Relaxed structures from a DFT study of P on Si's site next to interstitial H in SiC (F-43m)

They can include metastable forms and reference structures, such as a clean host or a free molecule. Learned potentials proposed many of the starting structures, and made any amorphous part.

A periodic cell (C128HPSi127), relaxed in DD-r2SCAN (15.3% exact exchange):
257
Lattice="-8.6886 8.6886 8.6886 8.6886 -8.6886 8.6886 8.6886 8.6886 -8.6886" pbc="T T T"
C 7.632 7.633 -7.582
Si 8.704 6.515 -6.501
Si 6.513 8.705 -6.501
C 7.602 5.435 -5.435
C 5.434 7.604 -5.435
Si 8.689 4.345 -4.345
Si 13.034 4.34 -4.341
Si 6.517 6.518 -4.345
C 3.259 3.261 -3.26
C 7.601 3.26 -3.26
C 11.949 3.255 -3.255
C 5.431 5.432 -3.26
C 9.775 5.43 -3.257
C 3.259 7.603 -3.26
C 7.602 7.603 -3.258
C 5.428 9.776 -3.257
C 3.254 11.95 -3.255
Si 4.349 2.178 -2.174
Si 8.688 2.173 -2.173
Si 2.177 4.35 -2.174
Si 6.517 4.346 -2.173
Si 10.862 4.341 -2.171
Si 4.345 6.518 -2.173
Si 8.688 6.516 -2.171
Si 2.172 8.689 -2.173
Si 6.515 8.689 -2.171
Si 4.34 10.863 -2.171
C 3.265 1.092 -1.087
C 7.601 1.086 -1.086
C 11.94 1.091 -1.084
C 1.091 3.266 -1.087
C 5.431 3.26 -1.086
C 9.772 3.259 -1.086
C 3.259 5.432 -1.086
C 7.601 5.431 -1.086
C 1.085 7.603 -1.087
C 5.43 7.602 -1.086
C 9.774 7.602 -1.085
C 3.258 9.773 -1.086
C 7.6 9.775 -1.086
C 1.089 11.942 -1.085
Si 4.347 0.001 0.001
Si 8.688 0 0
Si 13.017 -0.001 0
Si 2.162 2.163 -0.013
Si 6.517 2.172 0
Si 10.857 2.174 0
Si -0.001 4.348 0.001
Si 4.339 4.34 -0.002
Si 8.687 4.345 0.001
Si 13.032 4.343 0.002
Si 2.171 6.518 0
Si 6.513 6.515 0.001
Si -0.001 8.689 0
Si 4.343 8.688 0
Si 2.173 10.859 0
Si 4.342 13.033 0.002
C 1.032 1.033 1.034
C 3.265 -1.087 1.093
C 7.602 -1.087 1.087
C 11.94 -1.085 1.091
C 5.43 1.086 1.086
C 9.773 1.087 1.088
C 14.118 1.086 1.087
C 3.244 3.246 1.084
C -1.088 3.266 1.093
C 7.601 3.257 1.085
C 11.945 3.259 1.088
C 1.084 5.431 1.086
C 5.425 5.426 1.086
C 9.774 5.43 1.086
C -1.088 7.603 1.087
C 3.256 7.602 1.085
C 7.6 7.601 1.086
C 1.086 9.774 1.088
C 5.429 9.775 1.086
C -1.086 11.942 1.091
C 3.258 11.946 1.088
C 1.085 14.119 1.087
Si 4.349 -2.175 2.178
Si 8.688 -2.173 2.173
Si 2.162 -0.014 2.164
Si 6.517 -0.001 2.173
Si 10.857 0 2.175
Si -0.015 2.164 2.164
Si 4.34 2.169 2.17
Si 8.687 2.174 2.175
Si 13.029 2.174 2.175
Si -2.176 4.35 2.178
Si 2.168 4.341 2.17
Si 6.514 4.341 2.171
Si 10.858 4.346 2.176
Si -0.002 6.518 2.173
Si 4.339 6.515 2.171
Si 8.687 6.515 2.173
Si -2.174 8.689 2.173
Si 2.173 8.689 2.174
Si 6.514 8.688 2.173
Si -0.001 10.858 2.174
Si 4.345 10.859 2.175
Si 2.173 13.03 2.175
C 3.245 1.083 3.246
C 1.082 3.246 3.246
C 3.26 -3.26 3.261
C 7.601 -3.26 3.261
C 11.949 -3.255 3.256
C 1.091 -1.087 3.266
C 5.431 -1.087 3.26
C 9.772 -1.086 3.26
C -1.088 1.093 3.266
C 7.601 1.085 3.257
C 11.945 1.087 3.26
C -3.262 3.261 3.261
C 5.425 3.255 3.255
C 9.772 3.262 3.262
C -1.088 5.432 3.26
C 3.253 5.426 3.255
C 7.6 5.425 3.253
C -3.261 7.602 3.261
C 1.083 7.602 3.257
C 5.424 7.601 3.253
C -1.087 9.773 3.26
C 3.261 9.773 3.262
C 1.086 11.946 3.26
C -3.257 11.95 3.256
Si 8.689 -4.346 4.345
Si 13.034 -4.342 4.34
Si 6.517 -2.173 4.347
Si 10.862 -2.171 4.342
Si -0.001 0.001 4.349
Si 4.339 -0.002 4.341
Si 8.687 0 4.345
Si 13.032 0.002 4.343
Si 2.168 2.169 4.341
Si 6.514 2.17 4.341
Si 10.858 2.175 4.346
Si -0.003 4.34 4.341
Si 4.342 4.343 4.343
Si 13.027 4.347 4.347
Si -2.174 6.518 4.347
Si 2.169 6.515 4.341
Si 6.513 6.514 4.331
Si -0.001 8.688 4.345
Si 8.687 8.688 4.33
Si -2.173 10.863 4.342
Si 2.174 10.859 4.346
Si 2.177 -2.175 4.35
Si -2.176 2.178 4.35
Si 8.687 4.352 4.353
Si 10.849 6.516 4.352
Si 4.351 8.688 4.353
Si 6.515 10.85 4.352
C 7.602 -5.435 5.436
C 5.431 -3.26 5.432
C 9.775 -3.257 5.43
C 3.259 -1.087 5.433
C 7.601 -1.086 5.431
C 1.084 1.086 5.432
C 5.425 1.085 5.426
C 9.774 1.086 5.43
C -1.088 3.26 5.433
C 3.253 3.255 5.426
C 7.6 3.253 5.425
C -3.261 5.432 5.432
C 1.084 5.426 5.426
C 5.428 5.429 5.429
C 9.762 5.447 5.448
C -5.436 7.603 5.436
C -1.087 7.602 5.431
C 3.251 7.601 5.425
C 7.601 7.602 5.381
C -3.259 9.776 5.43
C 1.084 9.775 5.43
C 5.446 9.763 5.448
Si 8.704 -6.502 6.515
Si 6.517 -4.346 6.519
Si 4.345 -2.173 6.518
Si 8.688 -2.171 6.516
Si 2.171 -0.001 6.519
Si 6.514 0.001 6.515
Si -0.002 2.172 6.519
Si 4.339 2.17 6.516
Si 8.687 2.172 6.516
Si -2.174 4.346 6.518
Si 2.169 4.34 6.516
Si 6.513 4.331 6.514
Si 10.849 4.351 6.516
Si -4.347 6.518 6.518
Si -0.001 6.515 6.515
Si 4.33 6.514 6.514
Si 8.637 6.549 6.549
Si 6.548 8.638 6.549
Si -6.503 8.705 6.515
Si -2.172 8.689 6.516
Si 2.171 8.688 6.516
Si 4.35 10.85 6.517
C 7.632 -7.582 7.634
C 5.434 -5.435 7.604
C 3.259 -3.26 7.603
C 7.602 -3.258 7.603
C 5.43 -1.086 7.603
C 3.256 1.085 7.603
C 7.6 1.086 7.602
C -3.261 3.26 7.603
C 1.083 3.257 7.603
C 5.424 3.253 7.601
C -5.436 5.435 7.604
C -1.087 5.431 7.603
C 3.251 5.425 7.601
C 7.601 5.38 7.603
C -7.583 7.633 7.634
C -3.259 7.603 7.603
C 1.085 7.601 7.602
C 5.379 7.602 7.603
H 7.618 7.619 7.619
Si 6.548 6.549 8.638
P 8.631 8.632 8.633
Si 6.513 -6.502 8.706
Si 2.172 -2.173 8.689
Si 6.515 -2.171 8.69
Si -0.001 0 8.69
Si 4.343 0 8.689
Si -2.174 2.173 8.689
Si 2.173 2.174 8.689
Si 6.514 2.172 8.689
Si -0.001 4.345 8.689
Si 8.686 4.33 8.688
Si 4.351 4.352 8.688
Si -6.503 6.515 8.705
Si -2.172 6.516 8.69
Si 2.171 6.515 8.689
C 5.428 -3.258 9.776
C 3.258 -1.086 9.773
C 1.086 1.087 9.774
C 5.429 1.085 9.775
C -1.087 3.259 9.773
C 3.261 3.262 9.774
C -3.259 5.429 9.776
C 1.084 5.43 9.775
C 5.446 5.447 9.764
Si 4.34 -2.172 10.863
Si 2.173 0 10.859
Si -0.001 2.174 10.859
Si 4.345 2.175 10.86
Si -2.173 4.341 10.863
Si 2.174 4.346 10.86
Si 6.515 4.351 10.851
Si 4.35 6.516 10.851
C 1.09 -1.085 11.942
C -1.086 1.091 11.942
C 3.258 1.087 11.946
C 1.086 3.259 11.946
C 3.254 -3.255 11.951
C -3.256 3.255 11.951
Si 4.342 0.001 13.034
Si 2.173 2.174 13.03
C 1.085 1.086 14.12

A periodic cell (C128HPSi127, charge +2), relaxed in r2SCAN:
257
Lattice="-8.7133 8.7133 8.7133 8.7133 -8.7133 8.7133 8.7133 8.7133 -8.7133" pbc="T T T"
C 7.62 7.624 -7.619
Si 8.688 6.539 -6.515
C 7.615 5.445 -5.437
C 5.443 7.625 -5.443
C 9.797 7.626 -5.441
Si 4.356 4.357 -4.355
Si 8.71 4.36 -4.353
Si 6.527 6.536 -4.35
Si 4.354 8.713 -4.354
Si 6.532 10.892 -4.356
Si 8.704 8.72 -4.348
C 3.266 3.264 -3.264
C 7.625 3.269 -3.267
C 11.981 3.277 -3.275
C 5.442 5.445 -3.264
C 9.811 5.447 -3.275
C 3.266 7.624 -3.267
C 7.621 7.625 -3.265
C 5.444 9.806 -3.263
C 3.277 11.99 -3.264
Si 4.359 2.182 -2.178
Si 8.718 2.183 -2.181
Si 13.072 2.179 -2.178
Si 2.179 4.357 -2.175
Si 6.534 4.359 -2.179
Si 10.894 4.36 -2.176
Si 4.354 6.534 -2.176
Si 8.713 6.538 -2.178
Si 6.532 8.713 -2.174
Si 4.355 10.885 -2.175
C 3.266 1.08 -1.08
C 7.626 1.091 -1.089
C 11.98 1.091 -1.092
C 1.091 3.264 -1.087
C 5.445 3.267 -1.088
C 9.804 3.27 -1.091
C 3.267 5.445 -1.088
C 7.626 5.446 -1.092
C 5.444 7.624 -1.088
C 3.267 9.802 -1.088
C 1.11 12.002 -1.085
C 3.257 14.149 -1.005
Si 4.367 0.016 -0.005
Si 8.72 0.003 -0.004
Si 13.069 0 -0.001
Si 17.415 0.006 0.01
Si 2.177 2.183 0.005
Si 6.538 2.186 -0.004
Si 10.892 2.179 -0.002
Si 15.247 2.177 0.002
Si 0.002 4.356 0.001
Si 4.356 4.36 0.001
Si 8.714 4.358 -0.002
Si 2.177 6.534 -0.001
Si 6.535 6.534 -0.001
Si 4.356 8.707 0.002
Si 8.712 8.712 0.002
Si 2.174 10.876 0.001
Si 6.54 10.881 0.01
Si 4.358 12.988 0.057
Si 2.096 15.25 0.057
C 11.98 -1.088 1.09
C 1.097 1.08 1.092
C 5.444 1.087 1.087
C 9.801 1.089 1.089
C 14.158 1.089 1.089
C -1.086 3.264 1.088
C 3.267 3.267 1.091
C 7.623 3.267 1.089
C 11.98 3.267 1.088
C 1.09 5.445 1.088
C 5.447 5.446 1.09
C 9.801 5.446 1.088
C -1.088 7.625 1.087
C 3.266 7.623 1.089
C 7.623 7.623 1.089
C 1.087 9.802 1.089
C 5.445 9.799 1.094
C -1.091 11.979 1.089
C 3.257 11.955 1.116
C 1.062 14.15 1.116
P 4.352 -2.183 2.188
Si 8.72 -2.179 2.18
Si 13.068 -2.178 2.18
Si 2.168 0.012 2.207
Si 6.537 0.003 2.161
Si 10.893 0.001 2.178
Si 15.241 0.002 2.182
Si -0.001 2.179 2.184
Si 4.355 2.186 2.18
Si 8.71 2.176 2.175
Si 13.068 2.176 2.174
Si 2.177 4.359 2.18
Si 6.535 4.358 2.178
Si 10.888 4.353 2.171
Si 0.005 6.536 2.173
Si 4.356 6.534 2.18
Si 8.711 6.534 2.174
Si 2.179 8.709 2.179
Si 6.537 8.707 2.182
Si 0.001 10.893 2.177
Si 4.36 10.867 2.198
Si 2.168 13.06 2.179
C 3.302 -3.233 3.235
C 5.406 -1.129 3.23
C 7.626 -3.268 3.27
C 11.98 -3.268 3.269
C 9.801 -1.089 3.268
C -1.091 1.09 3.27
C 3.267 1.092 3.27
C 7.612 1.078 3.266
C 11.981 1.092 3.27
C 1.088 3.268 3.27
C 5.446 3.267 3.268
C 9.8 3.266 3.268
C -1.084 5.443 3.261
C 3.266 5.445 3.269
C 7.626 5.447 3.27
C 1.089 7.623 3.267
C 5.447 7.622 3.271
C -1.086 9.806 3.267
C 3.266 9.794 3.276
C 1.095 11.987 3.274
C 5.447 11.976 3.273
Si 13.069 4.349 4.333
Si -2.156 6.543 4.33
Si 10.884 6.534 4.333
Si 4.376 -4.363 4.367
Si 8.72 -4.362 4.364
Si 2.171 -2.158 4.367
Si 6.539 -2.197 4.364
Si 10.893 -2.179 4.358
Si 4.337 0.005 4.364
Si 8.713 -0.002 4.355
Si 2.173 2.186 4.364
Si 6.532 2.179 4.355
Si 10.889 2.176 4.353
Si 0 4.357 4.358
Si 4.355 4.358 4.358
Si 8.71 4.354 4.353
Si 2.178 6.534 4.358
Si 6.534 6.533 4.359
Si 0.007 8.717 4.352
Si 4.357 8.705 4.363
Si 8.713 8.711 4.358
Si -2.175 10.899 4.352
Si 2.181 10.889 4.36
Si 6.541 10.883 4.366
C 7.626 -5.448 5.449
C 5.446 -3.268 5.449
C 9.803 -3.268 5.447
C 3.267 -1.088 5.449
C 7.614 -1.089 5.436
C 1.086 1.092 5.449
C 5.446 1.08 5.436
C 9.802 1.091 5.446
C 3.266 3.268 5.447
C 7.626 3.268 5.446
C -3.255 5.435 5.423
C 1.085 5.445 5.449
C 5.446 5.445 5.447
C 9.811 5.456 5.449
C -1.086 7.625 5.442
C 3.266 7.621 5.449
C -3.267 9.806 5.442
C 1.09 9.804 5.447
C 5.446 9.8 5.448
C -1.095 3.27 5.45
C 7.627 7.623 5.45
Si -4.272 6.62 6.369
Si 8.714 -6.537 6.54
Si 6.539 -4.361 6.542
Si 4.358 -2.177 6.543
Si 8.712 -2.181 6.534
Si 2.173 0.005 6.542
Si 6.535 0.001 6.535
Si 10.89 -0.004 6.533
Si -0.002 2.18 6.54
Si 4.353 2.177 6.534
Si 8.716 2.182 6.531
Si -2.173 4.353 6.542
Si 2.178 4.358 6.538
Si 6.531 4.356 6.533
Si 10.885 4.35 6.498
Si 0.003 6.538 6.535
Si 4.356 6.533 6.537
Si 8.706 6.534 6.539
Si -6.539 8.72 6.542
Si -2.159 8.733 6.518
Si 2.18 8.713 6.535
Si 6.534 8.711 6.539
C 7.625 -7.626 7.627
C 5.446 -5.446 7.625
C 3.268 -3.266 7.625
C 7.625 -3.268 7.624
C 1.088 -1.089 7.625
C 5.448 -1.087 7.624
C 9.799 -1.089 7.621
C -1.091 1.09 7.627
C 3.266 1.09 7.624
C 7.629 1.094 7.622
C -3.269 3.271 7.639
C 1.085 3.27 7.627
C 5.445 3.265 7.621
C -1.098 5.445 7.633
C 3.266 5.446 7.626
C 7.623 5.446 7.626
C -7.621 7.623 7.639
C -3.27 7.623 7.606
C 1.088 7.624 7.625
C 5.445 7.623 7.625
H -4.696 6.197 7.986
Si 4.357 -4.357 8.713
Si 2.177 -2.178 8.713
Si 6.537 -2.178 8.713
Si 4.356 0.002 8.713
Si 8.712 -0.002 8.711
Si 2.177 2.181 8.714
Si 6.533 2.178 8.711
Si 0.004 4.356 8.719
Si 4.355 4.356 8.712
Si 8.698 4.353 8.714
Si -2.163 6.545 8.709
Si 2.181 6.535 8.715
Si 6.528 6.535 8.716
C 5.447 -3.268 9.801
C 3.266 -1.087 9.801
C 1.085 1.093 9.802
C 5.446 1.091 9.801
C -1.099 3.276 9.806
C 3.266 3.269 9.801
C 1.088 5.446 9.804
C 5.444 5.445 9.803
C -3.309 5.475 9.841
C -5.418 7.584 9.841
C -1.092 7.623 9.8
Si 6.537 -4.359 10.886
Si 4.358 -2.177 10.883
Si 2.176 0.003 10.886
Si 6.54 0.006 10.884
Si 0 2.178 10.897
Si 4.357 2.184 10.886
Si -2.167 4.347 10.92
Si 2.18 4.356 10.894
Si 6.53 4.358 10.892
C 5.447 -5.448 11.976
C 3.267 -3.268 11.975
C 1.086 -1.087 11.976
C 5.448 -1.086 11.975
C -1.089 1.088 11.983
C 3.264 1.095 11.974
C 1.089 3.267 11.983
C 5.444 3.268 11.98
Si 4.364 0.023 13.043
Si 2.178 2.179 13.072
C 3.256 -1.076 14.136
C 1.091 1.084 14.163

A periodic cell (C128HPSi127), relaxed in r2SCAN:
257
Lattice="-8.7133 8.7133 8.7133 8.7133 -8.7133 8.7133 8.7133 8.7133 -8.7133" pbc="T T T"
C 7.652 7.653 -7.602
Si 8.729 6.533 -6.519
Si 6.532 8.73 -6.519
C 7.624 5.45 -5.45
C 5.449 7.625 -5.45
Si 8.714 4.357 -4.358
Si 13.071 4.352 -4.354
Si 6.535 6.537 -4.358
C 3.269 3.27 -3.269
C 7.623 3.269 -3.269
C 11.983 3.265 -3.264
C 5.446 5.448 -3.269
C 9.802 5.445 -3.266
C 3.268 7.624 -3.269
C 7.623 7.625 -3.267
C 5.444 9.804 -3.266
C 3.263 11.984 -3.264
Si 4.361 2.184 -2.181
Si 8.713 2.179 -2.179
Si 2.183 4.362 -2.181
Si 6.535 4.359 -2.179
Si 10.892 4.354 -2.177
Si 4.358 6.536 -2.179
Si 8.713 6.534 -2.177
Si 2.178 8.714 -2.179
Si 6.533 8.714 -2.177
Si 4.353 10.894 -2.177
C 3.274 1.096 -1.09
C 7.623 1.089 -1.09
C 11.975 1.094 -1.088
C 1.094 3.275 -1.09
C 5.447 3.269 -1.089
C 9.8 3.269 -1.089
C 3.268 5.448 -1.089
C 7.623 5.446 -1.089
C 1.088 7.624 -1.09
C 5.445 7.624 -1.089
C 9.801 7.623 -1.088
C 3.268 9.801 -1.089
C 7.622 9.803 -1.088
C 1.093 11.976 -1.088
Si 4.359 0.001 0.001
Si 8.713 0 0
Si 13.055 -0.001 -0.001
Si 2.169 2.17 -0.013
Si 6.536 2.178 0
Si 10.888 2.18 0
Si -0.001 4.361 0.001
Si 4.352 4.353 -0.002
Si 8.712 4.357 0.001
Si 13.069 4.355 0.002
Si 2.177 6.537 0
Si 6.532 6.533 0.001
Si -0.001 8.714 0
Si 4.356 8.713 0.001
Si 2.179 10.89 0
Si 4.354 13.07 0.002
C 1.036 1.037 1.038
C 3.274 -1.09 1.096
C 7.623 -1.09 1.09
C 11.975 -1.088 1.094
C 5.445 1.089 1.089
C 9.801 1.09 1.091
C 14.158 1.09 1.09
C -1.092 3.275 1.096
C 3.254 3.255 1.087
C 7.623 3.266 1.088
C 11.979 3.268 1.091
C 1.088 5.447 1.089
C 5.44 5.441 1.089
C 9.802 5.446 1.089
C -1.091 7.624 1.09
C 3.265 7.624 1.088
C 7.622 7.623 1.09
C 1.089 9.802 1.091
C 5.444 9.803 1.089
C -1.089 11.976 1.094
C 3.267 11.98 1.091
C 1.088 14.16 1.09
Si 4.361 -2.181 2.185
Si 8.713 -2.179 2.18
Si 2.169 -0.014 2.17
Si 6.536 -0.001 2.179
Si 10.888 0 2.181
Si -0.015 2.17 2.17
Si 4.352 2.175 2.176
Si 8.712 2.18 2.181
Si 13.066 2.181 2.181
Si -2.182 4.362 2.185
Si 2.174 4.353 2.176
Si 6.533 4.353 2.177
Si 10.889 4.358 2.182
Si -0.002 6.537 2.179
Si 4.352 6.534 2.177
Si 8.712 6.534 2.179
Si -2.181 8.714 2.179
Si 2.179 8.713 2.181
Si 6.533 8.713 2.179
Si -0.001 10.89 2.181
Si 4.357 10.89 2.182
Si 2.179 13.067 2.181
C 3.269 -3.27 3.27
C 7.623 -3.269 3.27
C 11.983 -3.265 3.265
C 1.094 -1.09 3.276
C 5.447 -1.09 3.27
C 9.8 -1.089 3.269
C -1.092 1.096 3.276
C 3.254 1.086 3.256
C 7.623 1.088 3.267
C 11.979 1.09 3.269
C -3.271 3.27 3.27
C 1.085 3.255 3.256
C 5.441 3.264 3.264
C 9.8 3.271 3.271
C -1.091 5.448 3.27
C 3.263 5.442 3.264
C 7.621 5.44 3.263
C -3.27 7.624 3.27
C 1.086 7.624 3.267
C 5.439 7.623 3.263
C -1.09 9.801 3.269
C 3.27 9.801 3.271
C -3.266 11.984 3.265
C 1.089 11.98 3.269
Si 6.531 6.532 4.344
Si 8.711 8.712 4.343
Si 8.714 -4.358 4.357
Si 13.071 -4.354 4.353
Si 2.183 -2.181 4.363
Si 6.535 -2.179 4.359
Si 10.892 -2.178 4.354
Si -0.001 0.001 4.361
Si 4.352 -0.002 4.353
Si 8.712 0 4.357
Si 13.069 0.002 4.356
Si -2.182 2.184 4.363
Si 2.174 2.175 4.354
Si 6.533 2.177 4.353
Si 10.889 2.181 4.359
Si -0.003 4.353 4.353
Si 4.354 4.355 4.356
Si 8.711 4.364 4.365
Si 13.064 4.359 4.36
Si -2.18 6.536 4.359
Si 2.175 6.534 4.353
Si 10.881 6.535 4.364
Si -0.001 8.713 4.357
Si 4.363 8.712 4.365
Si -2.179 10.894 4.354
Si 2.18 10.89 4.359
Si 6.533 10.882 4.364
C 5.446 -3.269 5.448
C 9.802 -3.267 5.445
C 3.268 -1.09 5.448
C 7.623 -1.089 5.447
C 1.088 1.089 5.447
C 5.44 1.088 5.442
C 9.802 1.089 5.446
C -1.091 3.269 5.448
C 3.263 3.264 5.442
C 7.621 3.262 5.441
C -3.271 5.448 5.448
C 1.087 5.441 5.442
C 5.443 5.445 5.445
C -1.09 7.624 5.447
C 3.261 7.623 5.441
C 7.623 7.624 5.397
C -3.268 9.804 5.445
C 1.087 9.803 5.446
C 7.624 -5.45 5.451
C 9.791 5.462 5.462
C -5.452 7.625 5.451
C 5.461 9.792 5.462
Si 8.729 -6.52 6.533
Si 6.535 -4.358 6.537
Si 4.358 -2.179 6.537
Si 8.713 -2.177 6.535
Si 2.177 -0.001 6.537
Si 6.532 0.001 6.534
Si -0.002 2.178 6.537
Si 4.352 2.177 6.534
Si 8.712 2.179 6.534
Si 6.531 4.343 6.533
Si -2.18 4.359 6.537
Si 2.175 4.353 6.534
Si 10.881 4.363 6.535
Si -4.359 6.537 6.537
Si -0.001 6.533 6.534
Si 4.342 6.532 6.533
Si -6.521 8.73 6.533
Si -2.178 8.714 6.535
Si 2.177 8.713 6.534
Si 4.362 10.882 6.535
Si 8.663 6.565 6.566
Si 6.564 8.665 6.566
C 5.449 -5.45 7.625
C 3.268 -3.269 7.625
C 7.623 -3.267 7.625
C 5.445 -1.089 7.625
C 3.265 1.088 7.624
C 7.622 1.089 7.623
C -3.27 3.269 7.625
C 1.087 3.266 7.624
C 5.439 3.262 7.623
C -1.09 5.446 7.625
C 3.261 5.44 7.623
C 7.623 5.397 7.625
C -5.452 5.45 7.625
C -3.269 7.625 7.625
C 1.088 7.623 7.623
C 5.395 7.624 7.625
H 7.642 7.643 7.643
C 7.652 -7.602 7.654
C -7.603 7.653 7.654
Si 6.532 -6.52 8.73
Si 2.178 -2.179 8.714
Si 6.533 -2.177 8.714
Si -0.001 0 8.715
Si 4.356 0 8.714
Si -2.181 2.179 8.714
Si 2.179 2.18 8.714
Si 6.533 2.179 8.713
Si 8.711 4.342 8.713
Si -0.001 4.357 8.714
Si 4.363 4.364 8.713
Si -6.521 6.533 8.73
Si -2.178 6.534 8.714
Si 2.177 6.534 8.713
Si 6.564 6.565 8.665
P 8.654 8.655 8.656
C 5.444 -3.267 9.804
C 3.268 -1.089 9.801
C 1.089 1.09 9.802
C 5.444 1.089 9.803
C -1.09 3.269 9.801
C 3.27 3.271 9.802
C -3.268 5.445 9.804
C 1.088 5.446 9.803
C 5.461 5.462 9.792
Si 4.353 -2.178 10.894
Si 2.179 0 10.89
Si -0.001 2.18 10.89
Si 4.357 2.181 10.891
Si -2.179 4.354 10.894
Si 2.18 4.358 10.891
Si 6.533 4.363 10.882
Si 4.362 6.535 10.882
C 3.263 -3.265 11.985
C 1.093 -1.088 11.976
C -1.089 1.094 11.976
C 3.267 1.09 11.98
C -3.266 3.265 11.985
C 1.089 3.268 11.98
Si 4.354 0.002 13.071
Si 2.179 2.181 13.067
C 1.088 1.089 14.16
